Relaxed point defects in Ba2CdP2 (Cmc21)

Each is one defect in a periodic cell, named by the atoms that it adds and removes. Nearby atoms may have rearranged, and its site needn't be the most stable one. Unless it was free, the lattice is the bulk crystal's, which may come from another functional.

One Cd vacancy (Ba24Cd11P24, net moment 0.7 μB), relaxed in r2SCAN:
59
Lattice="-13.4893 0 0 -6.7447 -8.5485 -8.0095 13.4893 0 16.0189" pbc="T T T"
Cd -15.709 -6.879 -4.836
Cd -11.27 -6.879 -4.836
P -13.489 -5.63 -4.232
P -9.123 -5.596 -4.216
P -4.367 -5.596 -4.216
Ba -8.923 -7.877 -2.101
Ba -4.566 -7.877 -2.101
Ba -13.489 -7.872 -2.033
Cd -13.489 -1.504 -0.876
Cd -9.018 -1.583 -0.801
Cd -4.471 -1.583 -0.801
P -6.745 -2.885 -0.295
P -11.267 -2.806 -0.172
P -2.222 -2.806 -0.172
P -11.231 -7.564 0.352
P -6.745 -7.572 0.359
P -2.258 -7.564 0.352
Ba -9.009 -5.048 0.572
Ba -4.481 -5.048 0.572
Ba 0 -5.006 0.634
Ba -6.745 -0.708 1.98
Ba -11.423 -0.448 2.044
Ba -2.066 -0.448 2.044
Cd -6.745 -6.939 3.062
Cd -2.254 -6.947 3.079
Cd 2.254 -6.947 3.079
P -8.986 -5.652 3.652
P -4.504 -5.652 3.652
P 0 -5.696 3.702
P -9.003 -0.999 4.382
P -4.486 -0.999 4.382
P 0 -1.248 4.486
Ba -6.745 -3.527 4.644
Ba -2.264 -3.53 4.61
Ba 2.264 -3.53 4.61
Ba -4.459 -7.812 5.917
Ba 4.459 -7.812 5.917
Ba 0 -7.881 5.959
Cd 0 -1.771 7.083
Cd -4.477 -1.64 7.098
Cd 4.477 -1.64 7.098
P -2.274 -2.969 7.748
P 2.274 -2.969 7.748
P -6.745 -2.891 7.728
P 6.745 -7.502 8.106
P -2.244 -7.552 8.417
P 2.244 -7.552 8.417
Ba -4.53 -5.062 8.727
Ba 0 -5.081 8.685
Ba 4.53 -5.062 8.727
Ba -2.245 -0.725 9.935
Ba 2.245 -0.725 9.935
Ba 6.745 -0.698 9.962
P 0 -0.974 12.356
P 4.498 -0.999 12.385
P 8.992 -0.999 12.385
Ba 6.745 -3.603 12.624
Ba -2.222 -3.449 12.72
Ba 2.222 -3.449 12.72
